Relaxed structures from a DFT study of an adlayer of SiCl on Si-terminated TiSi(210) (axes b < c < a)

They can include metastable forms and reference structures, such as a clean host or a free molecule. Learned potentials proposed many of the starting structures, and made any amorphous part.

A slab (ClSi33Ti32), relaxed in rev-vdW-DF2 with the first 36 atoms held:
66
Lattice="10.9641 0 0 -4.5495 8.8918 0 0 0 25" pbc="T T F"
Si -0.157 1.901 6
Si 4.657 3.206 6
Si -2.432 6.347 6
Si 2.382 7.652 6
Ti 2.087 3.151 6.142
Ti 6.984 4.295 6.142
Ti -0.188 7.597 6.142
Ti 4.709 8.741 6.142
Ti 1.447 0.019 6.636
Ti 6.344 1.162 6.636
Ti -0.828 4.465 6.636
Ti 4.069 5.608 6.636
Si 3.774 1.107 6.778
Si 8.588 2.413 6.778
Si 1.499 5.553 6.778
Si 6.313 6.859 6.778
Si 8.401 0.67 8.426
Si 2.251 1.975 8.426
Si 6.126 5.116 8.426
Si -0.024 6.421 8.426
Ti -0.319 1.92 8.568
Ti 4.578 3.064 8.568
Ti -2.594 6.366 8.568
Ti 2.303 7.51 8.568
Ti 7.73 3.234 9.062
Ti 1.663 4.377 9.062
Ti 5.455 7.68 9.062
Ti -0.612 8.823 9.062
Si 6.182 1.181 9.204
Si -0.907 4.322 9.204
Si 3.907 5.627 9.204
Si -3.182 8.768 9.204
Si -0.155 0.744 10.852
Si 3.72 3.885 10.852
Si -2.43 5.19 10.852
Si 1.445 8.331 10.852
Ti 8.233 0.693 11.036
Ti 2.174 1.825 11.046
Ti 5.956 5.137 11.029
Ti -0.102 6.26 11.035
Ti 5.319 1.996 11.514
Ti -0.741 3.148 11.515
Ti 3.044 6.447 11.511
Ti -3.018 7.589 11.505
Si 7.625 3.125 11.622
Si 5.353 7.576 11.618
Si -0.751 8.793 11.619
Si 1.522 4.359 11.673
Ti -0.166 0.587 13.343
Ti 1.333 8.371 13.349
Ti 3.624 3.903 13.354
Ti -2.462 5.071 13.35
Si 1.363 2.708 13.516
Si 6.193 3.909 13.51
Si -0.95 7.177 13.473
Si 3.927 8.36 13.519
Ti 2.96 0.807 13.778
Ti 7.853 1.888 13.771
Ti 5.613 6.346 13.762
Ti 0.659 5.261 13.955
Si 5.246 1.834 14.201
Si -0.887 3.019 14.177
Si 3.014 6.272 14.161
Si -3.182 7.624 14.176
Si -1.591 4.675 15.715
Cl 0.441 5.47 16.378

A slab (ClSi33Ti32), relaxed in rev-vdW-DF2 with the first 36 atoms held:
66
Lattice="10.9641 0 0 -4.5495 8.8918 0 0 0 25" pbc="T T F"
Si -0.157 1.901 6
Si 4.657 3.206 6
Si -2.432 6.347 6
Si 2.382 7.652 6
Ti 2.087 3.151 6.142
Ti 6.984 4.295 6.142
Ti -0.188 7.597 6.142
Ti 4.709 8.741 6.142
Ti 1.447 0.019 6.636
Ti 6.344 1.162 6.636
Ti -0.828 4.465 6.636
Ti 4.069 5.608 6.636
Si 3.774 1.107 6.778
Si 8.588 2.413 6.778
Si 1.499 5.553 6.778
Si 6.313 6.859 6.778
Si 8.401 0.67 8.426
Si 2.251 1.975 8.426
Si 6.126 5.116 8.426
Si -0.024 6.421 8.426
Ti -0.319 1.92 8.568
Ti 4.578 3.064 8.568
Ti -2.594 6.366 8.568
Ti 2.303 7.51 8.568
Ti 7.73 3.234 9.062
Ti 1.663 4.377 9.062
Ti 5.455 7.68 9.062
Ti -0.612 8.823 9.062
Si 6.182 1.181 9.204
Si -0.907 4.322 9.204
Si 3.907 5.627 9.204
Si -3.182 8.768 9.204
Si -0.155 0.744 10.852
Si 3.72 3.885 10.852
Si -2.43 5.19 10.852
Si 1.445 8.331 10.852
Ti 8.234 0.705 11.045
Ti 2.17 1.83 11.032
Ti 5.958 5.127 11.039
Ti -0.106 6.277 11.023
Ti 5.324 2.015 11.516
Ti -0.745 3.152 11.493
Ti 3.045 6.439 11.478
Ti -3.009 7.583 11.504
Si 1.514 4.353 11.617
Si -0.758 8.809 11.613
Si 7.633 3.135 11.689
Si 5.373 7.551 11.652
Ti -0.195 0.629 13.336
Ti 3.585 3.944 13.35
Ti -2.491 5.118 13.361
Ti 1.288 8.395 13.358
Si 3.838 8.366 13.367
Si 1.306 2.744 13.518
Si -0.962 7.188 13.497
Si 6.175 3.968 13.553
Ti 2.946 0.845 13.766
Ti 0.636 5.277 13.753
Ti 7.873 1.881 13.907
Ti 5.566 6.442 13.969
Si -0.939 3.237 14.148
Si 2.882 6.298 14.107
Si 5.22 1.883 14.201
Si -3.161 7.65 14.182
Si 9.478 0.259 15.435
Cl 5.089 6.968 16.357

A slab (ClSi33Ti32), relaxed in rev-vdW-DF2 with the first 36 atoms held:
66
Lattice="10.9641 0 0 -4.5495 8.8918 0 0 0 25" pbc="T T F"
Si -0.157 1.901 6
Si 4.657 3.206 6
Si -2.432 6.347 6
Si 2.382 7.652 6
Ti 2.087 3.151 6.142
Ti 6.984 4.295 6.142
Ti -0.188 7.597 6.142
Ti 4.709 8.741 6.142
Ti 1.447 0.019 6.636
Ti 6.344 1.162 6.636
Ti -0.828 4.465 6.636
Ti 4.069 5.608 6.636
Si 3.774 1.107 6.778
Si 8.588 2.413 6.778
Si 1.499 5.553 6.778
Si 6.313 6.859 6.778
Si 8.401 0.67 8.426
Si 2.251 1.975 8.426
Si 6.126 5.116 8.426
Si -0.024 6.421 8.426
Ti -0.319 1.92 8.568
Ti 4.578 3.064 8.568
Ti -2.594 6.366 8.568
Ti 2.303 7.51 8.568
Ti 7.73 3.234 9.062
Ti 1.663 4.377 9.062
Ti 5.455 7.68 9.062
Ti -0.612 8.823 9.062
Si 6.182 1.181 9.204
Si -0.907 4.322 9.204
Si 3.907 5.627 9.204
Si -3.182 8.768 9.204
Si -0.155 0.744 10.852
Si 3.72 3.885 10.852
Si -2.43 5.19 10.852
Si 1.445 8.331 10.852
Ti 8.232 0.695 11.033
Ti 2.17 1.815 11.032
Ti 5.949 5.128 11.037
Ti -0.105 6.268 11.042
Ti 5.325 2.001 11.514
Ti -0.75 3.14 11.507
Ti 3.05 6.438 11.536
Ti -3.013 7.596 11.504
Si 7.623 3.134 11.623
Si 1.508 4.349 11.618
Si 5.354 7.573 11.632
Si -0.748 8.793 11.626
Ti 3.548 3.872 13.335
Ti -0.212 0.631 13.352
Ti -2.484 5.076 13.357
Ti 1.32 8.38 13.365
Si 1.283 2.705 13.509
Si 6.192 3.924 13.512
Si -0.951 7.171 13.517
Si 3.91 8.38 13.504
Ti 2.946 0.836 13.763
Ti 7.854 1.904 13.771
Ti 0.661 5.246 13.783
Ti 5.636 6.403 13.819
Si 5.243 1.844 14.193
Si -0.948 3.175 14.187
Si 2.932 6.295 14.211
Si -3.173 7.656 14.194
Si 4.581 4.98 15.463
Cl 4.178 4.291 17.382

A slab (Cl2Si34Ti32), relaxed in rev-vdW-DF2 with the first 36 atoms held:
68
Lattice="10.9641 0 0 -4.5495 8.8918 0 0 0 25" pbc="T T F"
Si -0.157 1.901 6
Si 4.657 3.206 6
Si -2.432 6.347 6
Si 2.382 7.652 6
Ti 2.087 3.151 6.142
Ti 6.984 4.295 6.142
Ti -0.188 7.597 6.142
Ti 4.709 8.741 6.142
Ti 1.447 0.019 6.636
Ti 6.344 1.162 6.636
Ti -0.828 4.465 6.636
Ti 4.069 5.608 6.636
Si 3.774 1.107 6.778
Si 8.588 2.413 6.778
Si 1.499 5.553 6.778
Si 6.313 6.859 6.778
Si 8.401 0.67 8.426
Si 2.251 1.975 8.426
Si 6.126 5.116 8.426
Si -0.024 6.421 8.426
Ti -0.319 1.92 8.568
Ti 4.578 3.064 8.568
Ti -2.594 6.366 8.568
Ti 2.303 7.51 8.568
Ti 7.73 3.234 9.062
Ti 1.663 4.377 9.062
Ti 5.455 7.68 9.062
Ti -0.612 8.823 9.062
Si 6.182 1.181 9.204
Si -0.907 4.322 9.204
Si 3.907 5.627 9.204
Si -3.182 8.768 9.204
Si -0.155 0.744 10.852
Si 3.72 3.885 10.852
Si -2.43 5.19 10.852
Si 1.445 8.331 10.852
Ti 8.229 0.693 11.029
Ti 2.176 1.826 11.026
Ti 5.956 5.139 11.038
Ti -0.102 6.27 11.039
Ti 5.322 2.007 11.443
Ti -0.743 3.14 11.498
Ti 3.044 6.456 11.502
Ti -3.022 7.59 11.5
Si 1.525 4.353 11.62
Si 5.347 7.581 11.622
Si 7.636 3.125 11.653
Si -0.762 8.793 11.652
Ti -0.202 0.626 13.342
Ti -2.464 5.085 13.346
Ti 3.59 3.933 13.411
Ti 1.323 8.338 13.409
Si 1.309 2.733 13.466
Si 6.211 3.969 13.484
Si -0.966 7.167 13.526
Si 3.914 8.366 13.491
Ti 0.671 5.275 13.768
Ti 5.571 6.357 13.777
Ti 2.887 0.809 13.895
Si 5.225 1.85 13.917
Ti 7.894 1.912 13.925
Si -3.229 7.574 14.149
Si -0.891 3.211 14.158
Si 2.964 6.296 14.184
Si 5.876 0.692 15.842
Si 4.189 2.678 15.904
Cl 2.677 0.979 16.301
Cl 7.838 1.785 16.362

A slab (Cl2Si34Ti32), relaxed in rev-vdW-DF2 with the first 36 atoms held:
68
Lattice="10.9641 0 0 -4.5495 8.8918 0 0 0 25" pbc="T T F"
Si -0.157 1.901 6
Si 4.657 3.206 6
Si -2.432 6.347 6
Si 2.382 7.652 6
Ti 2.087 3.151 6.142
Ti 6.984 4.295 6.142
Ti -0.188 7.597 6.142
Ti 4.709 8.741 6.142
Ti 1.447 0.019 6.636
Ti 6.344 1.162 6.636
Ti -0.828 4.465 6.636
Ti 4.069 5.608 6.636
Si 3.774 1.107 6.778
Si 8.588 2.413 6.778
Si 1.499 5.553 6.778
Si 6.313 6.859 6.778
Si 8.401 0.67 8.426
Si 2.251 1.975 8.426
Si 6.126 5.116 8.426
Si -0.024 6.421 8.426
Ti -0.319 1.92 8.568
Ti 4.578 3.064 8.568
Ti -2.594 6.366 8.568
Ti 2.303 7.51 8.568
Ti 7.73 3.234 9.062
Ti 1.663 4.377 9.062
Ti 5.455 7.68 9.062
Ti -0.612 8.823 9.062
Si 6.182 1.181 9.204
Si -0.907 4.322 9.204
Si 3.907 5.627 9.204
Si -3.182 8.768 9.204
Si -0.155 0.744 10.852
Si 3.72 3.885 10.852
Si -2.43 5.19 10.852
Si 1.445 8.331 10.852
Ti 8.238 0.713 10.996
Ti 2.172 1.825 11.024
Ti 5.963 5.117 11.05
Ti -0.104 6.279 11.045
Ti 5.328 2.009 11.506
Ti -0.741 3.15 11.503
Ti 3.048 6.432 11.5
Ti -3.013 7.595 11.523
Si 1.519 4.355 11.617
Si 5.379 7.547 11.615
Si 7.642 3.116 11.682
Si -0.763 8.815 11.661
Ti -0.202 0.614 13.342
Ti 3.603 3.949 13.348
Ti 1.299 8.365 13.346
Si 3.818 8.361 13.251
Ti -2.432 5.033 13.356
Si 1.32 2.732 13.458
Si -0.923 7.156 13.515
Si 6.213 3.929 13.558
Ti 0.67 5.253 13.776
Ti 5.525 6.365 13.848
Ti 2.922 0.828 13.939
Ti 7.911 1.836 13.95
Si 5.254 1.851 14.139
Si -0.893 3.19 14.171
Si 2.929 6.313 14.206
Si -3.168 7.456 14.162
Si 5.041 8.443 15.411
Si 0.894 0.014 15.904
Cl 8.102 0.895 16.358
Cl 2.727 1.309 16.368

A slab (Cl2Si34Ti32), relaxed in rev-vdW-DF2 with the first 36 atoms held:
68
Lattice="10.9641 0 0 -4.5495 8.8918 0 0 0 25" pbc="T T F"
Si -0.157 1.901 6
Si 4.657 3.206 6
Si -2.432 6.347 6
Si 2.382 7.652 6
Ti 2.087 3.151 6.142
Ti 6.984 4.295 6.142
Ti -0.188 7.597 6.142
Ti 4.709 8.741 6.142
Ti 1.447 0.019 6.636
Ti 6.344 1.162 6.636
Ti -0.828 4.465 6.636
Ti 4.069 5.608 6.636
Si 3.774 1.107 6.778
Si 8.588 2.413 6.778
Si 1.499 5.553 6.778
Si 6.313 6.859 6.778
Si 8.401 0.67 8.426
Si 2.251 1.975 8.426
Si 6.126 5.116 8.426
Si -0.024 6.421 8.426
Ti -0.319 1.92 8.568
Ti 4.578 3.064 8.568
Ti -2.594 6.366 8.568
Ti 2.303 7.51 8.568
Ti 7.73 3.234 9.062
Ti 1.663 4.377 9.062
Ti 5.455 7.68 9.062
Ti -0.612 8.823 9.062
Si 6.182 1.181 9.204
Si -0.907 4.322 9.204
Si 3.907 5.627 9.204
Si -3.182 8.768 9.204
Si -0.155 0.744 10.852
Si 3.72 3.885 10.852
Si -2.43 5.19 10.852
Si 1.445 8.331 10.852
Ti 8.229 0.684 11.029
Ti 2.167 1.83 11.045
Ti 5.965 5.131 11.041
Ti -0.094 6.266 11.031
Ti 5.329 2.009 11.493
Ti -0.73 3.152 11.511
Ti 3.04 6.45 11.515
Ti -3.023 7.588 11.506
Si 5.354 7.574 11.615
Si -0.758 8.797 11.611
Si 7.643 3.117 11.658
Si 1.52 4.36 11.676
Ti 3.612 3.858 13.341
Ti 1.293 8.342 13.334
Ti -0.194 0.627 13.353
Ti -2.473 5.079 13.356
Si 1.309 2.731 13.541
Si 6.202 3.919 13.517
Si -0.971 7.16 13.454
Si 3.928 8.352 13.471
Ti 2.923 0.817 13.765
Ti 5.69 6.358 13.753
Ti 7.859 1.868 13.881
Ti 0.691 5.307 13.941
Si 5.195 1.848 14.114
Si -0.934 3.167 14.187
Si 3.167 6.178 14.205
Si -3.166 7.638 14.202
Si 1.843 7.305 15.69
Si 6.664 0.75 15.83
Cl 0.465 5.766 16.438
Cl 5.48 1.274 17.515

A slab (Cl2Si34Ti32), relaxed in rev-vdW-DF2 with the first 36 atoms held:
68
Lattice="10.9641 0 0 -4.5495 8.8918 0 0 0 25" pbc="T T F"
Si -0.157 1.901 6
Si 4.657 3.206 6
Si -2.432 6.347 6
Si 2.382 7.652 6
Ti 2.087 3.151 6.142
Ti 6.984 4.295 6.142
Ti -0.188 7.597 6.142
Ti 4.709 8.741 6.142
Ti 1.447 0.019 6.636
Ti 6.344 1.162 6.636
Ti -0.828 4.465 6.636
Ti 4.069 5.608 6.636
Si 3.774 1.107 6.778
Si 8.588 2.413 6.778
Si 1.499 5.553 6.778
Si 6.313 6.859 6.778
Si 8.401 0.67 8.426
Si 2.251 1.975 8.426
Si 6.126 5.116 8.426
Si -0.024 6.421 8.426
Ti -0.319 1.92 8.568
Ti 4.578 3.064 8.568
Ti -2.594 6.366 8.568
Ti 2.303 7.51 8.568
Ti 7.73 3.234 9.062
Ti 1.663 4.377 9.062
Ti 5.455 7.68 9.062
Ti -0.612 8.823 9.062
Si 6.182 1.181 9.204
Si -0.907 4.322 9.204
Si 3.907 5.627 9.204
Si -3.182 8.768 9.204
Si -0.155 0.744 10.852
Si 3.72 3.885 10.852
Si -2.43 5.19 10.852
Si 1.445 8.331 10.852
Ti 8.229 0.692 11.023
Ti 2.168 1.831 11.039
Ti 5.968 5.128 11.05
Ti -0.095 6.271 11.027
Ti 5.334 2.008 11.484
Ti -0.735 3.145 11.501
Ti 3.038 6.451 11.512
Ti -3.023 7.59 11.506
Si 5.355 7.574 11.612
Si -0.756 8.801 11.612
Si 7.643 3.116 11.686
Si 1.517 4.362 11.664
Ti -0.183 0.627 13.347
Ti 3.601 3.889 13.337
Ti 1.317 8.362 13.347
Ti -2.471 5.094 13.355
Si -0.97 7.178 13.449
Si 3.937 8.36 13.45
Si 1.313 2.735 13.528
Si 6.203 3.934 13.536
Ti 2.904 0.81 13.762
Ti 5.672 6.365 13.755
Ti 0.68 5.302 13.924
Ti 7.833 1.855 13.997
Si 5.148 1.875 14.087
Si -0.932 3.173 14.137
Si 3.132 6.208 14.195
Si -3.174 7.63 14.206
Si 1.838 7.303 15.768
Si 5.676 0.656 16.051
Cl 7.806 1.556 16.411
Cl 0.413 5.706 16.368

A slab (Cl3Si35Ti32), relaxed in rev-vdW-DF2 with the first 36 atoms held:
70
Lattice="10.9641 0 0 -4.5495 8.8918 0 0 0 25" pbc="T T F"
Si -0.157 1.901 6
Si 4.657 3.206 6
Si -2.432 6.347 6
Si 2.382 7.652 6
Ti 2.087 3.151 6.142
Ti 6.984 4.295 6.142
Ti -0.188 7.597 6.142
Ti 4.709 8.741 6.142
Ti 1.447 0.019 6.636
Ti 6.344 1.162 6.636
Ti -0.828 4.465 6.636
Ti 4.069 5.608 6.636
Si 3.774 1.107 6.778
Si 8.588 2.413 6.778
Si 1.499 5.553 6.778
Si 6.313 6.859 6.778
Si 8.401 0.67 8.426
Si 2.251 1.975 8.426
Si 6.126 5.116 8.426
Si -0.024 6.421 8.426
Ti -0.319 1.92 8.568
Ti 4.578 3.064 8.568
Ti -2.594 6.366 8.568
Ti 2.303 7.51 8.568
Ti 7.73 3.234 9.062
Ti 1.663 4.377 9.062
Ti 5.455 7.68 9.062
Ti -0.612 8.823 9.062
Si 6.182 1.181 9.204
Si -0.907 4.322 9.204
Si 3.907 5.627 9.204
Si -3.182 8.768 9.204
Si -0.155 0.744 10.852
Si 3.72 3.885 10.852
Si -2.43 5.19 10.852
Si 1.445 8.331 10.852
Ti 8.241 0.685 11.044
Ti 2.182 1.818 11.024
Ti 5.957 5.134 11.027
Ti -0.108 6.276 11.034
Ti 5.31 2.008 11.512
Ti -0.746 3.138 11.501
Ti 3.046 6.45 11.478
Ti -3.012 7.593 11.499
Si 7.631 3.123 11.613
Si 1.518 4.346 11.622
Si 5.364 7.561 11.667
Si -0.755 8.803 11.67
Ti -0.183 0.64 13.35
Ti -2.449 5.069 13.345
Ti 3.615 3.889 13.369
Ti 1.33 8.329 13.351
Si 1.32 2.719 13.453
Si 6.229 3.92 13.457
Si -0.957 7.177 13.521
Si 3.952 8.402 13.525
Ti 7.944 1.922 13.761
Ti 0.635 5.256 13.803
Ti 5.612 6.328 13.939
Ti 2.962 0.852 13.952
Si 2.949 6.31 13.997
Si -3.186 7.618 14.146
Si 5.379 1.78 14.161
Si -0.895 3.17 14.196
Si 3.645 4.97 15.817
Si 4.316 2.679 16.047
Si 1.571 6.053 16.018
Cl 2.672 1.2 16.381
Cl 5.535 5.997 16.446
Cl 1.514 7.747 17.269

A slab (Cl3Si35Ti32), relaxed in rev-vdW-DF2 with the first 36 atoms held:
70
Lattice="10.9641 0 0 -4.5495 8.8918 0 0 0 25" pbc="T T F"
Si -0.157 1.901 6
Si 4.657 3.206 6
Si -2.432 6.347 6
Si 2.382 7.652 6
Ti 2.087 3.151 6.142
Ti 6.984 4.295 6.142
Ti -0.188 7.597 6.142
Ti 4.709 8.741 6.142
Ti 1.447 0.019 6.636
Ti 6.344 1.162 6.636
Ti -0.828 4.465 6.636
Ti 4.069 5.608 6.636
Si 3.774 1.107 6.778
Si 8.588 2.413 6.778
Si 1.499 5.553 6.778
Si 6.313 6.859 6.778
Si 8.401 0.67 8.426
Si 2.251 1.975 8.426
Si 6.126 5.116 8.426
Si -0.024 6.421 8.426
Ti -0.319 1.92 8.568
Ti 4.578 3.064 8.568
Ti -2.594 6.366 8.568
Ti 2.303 7.51 8.568
Ti 7.73 3.234 9.062
Ti 1.663 4.377 9.062
Ti 5.455 7.68 9.062
Ti -0.612 8.823 9.062
Si 6.182 1.181 9.204
Si -0.907 4.322 9.204
Si 3.907 5.627 9.204
Si -3.182 8.768 9.204
Si -0.155 0.744 10.852
Si 3.72 3.885 10.852
Si -2.43 5.19 10.852
Si 1.445 8.331 10.852
Ti 8.236 0.681 11.046
Ti 2.174 1.829 11.019
Ti 5.955 5.14 11.023
Ti -0.104 6.278 11.04
Ti 5.325 2.016 11.424
Ti -0.747 3.14 11.497
Ti 3.059 6.451 11.511
Ti -3.016 7.593 11.498
Si 7.643 3.121 11.643
Si 1.514 4.362 11.607
Si -0.762 8.804 11.646
Si 5.36 7.566 11.68
Ti -2.453 5.09 13.345
Ti -0.202 0.644 13.351
Si 1.295 2.743 13.432
Ti 3.586 3.933 13.357
Si 6.219 3.981 13.428
Ti 1.311 8.375 13.427
Si -0.965 7.184 13.519
Si 3.927 8.386 13.524
Ti 0.63 5.25 13.768
Ti 2.881 0.836 13.888
Si 5.225 1.876 13.872
Ti 7.874 1.925 13.921
Ti 5.55 6.33 13.99
Si 2.877 6.316 14.148
Si -3.215 7.607 14.128
Si -0.903 3.197 14.165
Si 4.165 2.717 15.791
Si 5.886 0.767 15.879
Si 3.471 5.054 16.116
Cl 2.579 1.261 16.338
Cl 7.806 1.888 16.381
Cl 5.61 5.928 16.409

A slab (Cl3Si35Ti32), relaxed in rev-vdW-DF2 with the first 36 atoms held:
70
Lattice="10.9641 0 0 -4.5495 8.8918 0 0 0 25" pbc="T T F"
Si -0.157 1.901 6
Si 4.657 3.206 6
Si -2.432 6.347 6
Si 2.382 7.652 6
Ti 2.087 3.151 6.142
Ti 6.984 4.295 6.142
Ti -0.188 7.597 6.142
Ti 4.709 8.741 6.142
Ti 1.447 0.019 6.636
Ti 6.344 1.162 6.636
Ti -0.828 4.465 6.636
Ti 4.069 5.608 6.636
Si 3.774 1.107 6.778
Si 8.588 2.413 6.778
Si 1.499 5.553 6.778
Si 6.313 6.859 6.778
Si 8.401 0.67 8.426
Si 2.251 1.975 8.426
Si 6.126 5.116 8.426
Si -0.024 6.421 8.426
Ti -0.319 1.92 8.568
Ti 4.578 3.064 8.568
Ti -2.594 6.366 8.568
Ti 2.303 7.51 8.568
Ti 7.73 3.234 9.062
Ti 1.663 4.377 9.062
Ti 5.455 7.68 9.062
Ti -0.612 8.823 9.062
Si 6.182 1.181 9.204
Si -0.907 4.322 9.204
Si 3.907 5.627 9.204
Si -3.182 8.768 9.204
Si -0.155 0.744 10.852
Si 3.72 3.885 10.852
Si -2.43 5.19 10.852
Si 1.445 8.331 10.852
Ti 8.239 0.67 11.028
Ti 5.963 5.148 11.029
Ti -0.106 6.266 11.024
Ti 2.168 1.834 11.053
Ti 5.322 1.987 11.518
Ti -0.737 3.147 11.507
Ti 3.049 6.45 11.502
Ti -3.018 7.593 11.492
Si 7.631 3.117 11.597
Si -0.757 8.794 11.618
Si 1.513 4.37 11.676
Si 5.358 7.564 11.661
Ti -0.18 0.598 13.344
Si 6.121 3.914 13.35
Ti 1.327 8.347 13.344
Ti 3.581 3.921 13.358
Ti -2.519 5.057 13.377
Si 1.346 2.71 13.53
Si -0.96 7.159 13.451
Si 3.919 8.35 13.533
Ti 2.935 0.794 13.778
Ti 7.835 1.863 13.764
Ti 5.618 6.338 13.903
Ti 0.633 5.261 13.987
Si -0.924 3.053 14.119
Si 2.966 6.28 14.149
Si -3.164 7.658 14.127
Si 5.203 1.843 14.225
Si 7.118 4.78 15.559
Si 6.826 2.522 15.984
Si -1.547 4.159 16.077
Cl 0.251 5.667 16.363
Cl 5.827 6.294 16.529
Cl 6.266 1.77 17.839

A slab (Cl3Si35Ti32), relaxed in rev-vdW-DF2 with the first 36 atoms held:
70
Lattice="10.9641 0 0 -4.5495 8.8918 0 0 0 25" pbc="T T F"
Si -0.157 1.901 6
Si 4.657 3.206 6
Si -2.432 6.347 6
Si 2.382 7.652 6
Ti 2.087 3.151 6.142
Ti 6.984 4.295 6.142
Ti -0.188 7.597 6.142
Ti 4.709 8.741 6.142
Ti 1.447 0.019 6.636
Ti 6.344 1.162 6.636
Ti -0.828 4.465 6.636
Ti 4.069 5.608 6.636
Si 3.774 1.107 6.778
Si 8.588 2.413 6.778
Si 1.499 5.553 6.778
Si 6.313 6.859 6.778
Si 8.401 0.67 8.426
Si 2.251 1.975 8.426
Si 6.126 5.116 8.426
Si -0.024 6.421 8.426
Ti -0.319 1.92 8.568
Ti 4.578 3.064 8.568
Ti -2.594 6.366 8.568
Ti 2.303 7.51 8.568
Ti 7.73 3.234 9.062
Ti 1.663 4.377 9.062
Ti 5.455 7.68 9.062
Ti -0.612 8.823 9.062
Si 6.182 1.181 9.204
Si -0.907 4.322 9.204
Si 3.907 5.627 9.204
Si -3.182 8.768 9.204
Si -0.155 0.744 10.852
Si 3.72 3.885 10.852
Si -2.43 5.19 10.852
Si 1.445 8.331 10.852
Ti 8.24 0.675 11.045
Ti 2.168 1.831 11.045
Ti 5.958 5.132 11.004
Ti -0.09 6.266 11.03
Ti 5.316 2.014 11.492
Ti -0.753 3.144 11.529
Ti 3.039 6.434 11.493
Ti -2.998 7.583 11.489
Si 7.622 3.136 11.592
Si -0.75 8.805 11.609
Si 1.504 4.343 11.68
Si 5.392 7.536 11.674
Ti 3.592 3.842 13.332
Ti -2.46 5.079 13.347
Ti -0.198 0.606 13.399
Si 6.184 3.946 13.436
Si -0.936 7.165 13.44
Si 3.923 8.332 13.418
Ti 1.312 8.397 13.359
Si 1.307 2.713 13.557
Ti 7.836 1.895 13.703
Ti 2.975 0.829 13.773
Ti 0.684 5.29 13.95
Si 3.142 6.169 14.149
Ti 5.712 6.356 14.083
Si 5.226 1.899 14.161
Si -0.965 3.167 14.216
Si -3.096 7.67 14.157
Si 9.381 0.83 15.54
Si 1.841 7.261 15.649
Si 6.922 0.65 15.756
Cl 5.755 5.969 16.308
Cl 0.475 5.804 16.503
Cl 6.161 1.423 17.544

A slab (Cl4Si36Ti32), relaxed in rev-vdW-DF2 with the first 36 atoms held:
72
Lattice="10.9641 0 0 -4.5495 8.8918 0 0 0 25" pbc="T T F"
Si -0.157 1.901 6
Si 4.657 3.206 6
Si -2.432 6.347 6
Si 2.382 7.652 6
Ti 2.087 3.151 6.142
Ti 6.984 4.295 6.142
Ti -0.188 7.597 6.142
Ti 4.709 8.741 6.142
Ti 1.447 0.019 6.636
Ti 6.344 1.162 6.636
Ti -0.828 4.465 6.636
Ti 4.069 5.608 6.636
Si 3.774 1.107 6.778
Si 8.588 2.413 6.778
Si 1.499 5.553 6.778
Si 6.313 6.859 6.778
Si 8.401 0.67 8.426
Si 2.251 1.975 8.426
Si 6.126 5.116 8.426
Si -0.024 6.421 8.426
Ti -0.319 1.92 8.568
Ti 4.578 3.064 8.568
Ti -2.594 6.366 8.568
Ti 2.303 7.51 8.568
Ti 7.73 3.234 9.062
Ti 1.663 4.377 9.062
Ti 5.455 7.68 9.062
Ti -0.612 8.823 9.062
Si 6.182 1.181 9.204
Si -0.907 4.322 9.204
Si 3.907 5.627 9.204
Si -3.182 8.768 9.204
Si -0.155 0.744 10.852
Si 3.72 3.885 10.852
Si -2.43 5.19 10.852
Si 1.445 8.331 10.852
Ti 8.237 0.694 11.036
Ti 2.167 1.828 11.03
Ti 5.966 5.115 11.042
Ti -0.1 6.28 11.042
Ti 5.326 2.016 11.495
Ti -0.731 3.156 11.491
Ti 3.046 6.441 11.473
Ti -3.003 7.595 11.503
Si 5.373 7.549 11.6
Si 7.646 3.112 11.669
Si 1.521 4.362 11.665
Si -0.758 8.818 11.672
Ti 3.63 3.815 13.331
Ti -2.445 5.042 13.346
Si 3.869 8.347 13.336
Ti -0.213 0.613 13.357
Ti 1.307 8.339 13.386
Si 1.322 2.711 13.463
Si 6.211 3.907 13.534
Si -0.934 7.141 13.479
Ti 5.581 6.336 13.805
Ti 7.919 1.868 13.931
Ti 2.919 0.818 13.979
Ti 0.677 5.246 13.964
Si 5.264 1.83 14.138
Si -0.89 3.19 14.115
Si 3.052 6.155 14.08
Si -3.182 7.502 14.142
Si 9.51 0.253 15.54
Si 1.773 7.475 15.748
Si 4.153 7.006 16.059
Si -3.703 8.633 16.11
Cl 2.591 1.241 16.379
Cl 0.692 5.56 16.405
Cl 8.17 1.783 16.517
Cl 4.579 5.901 17.773
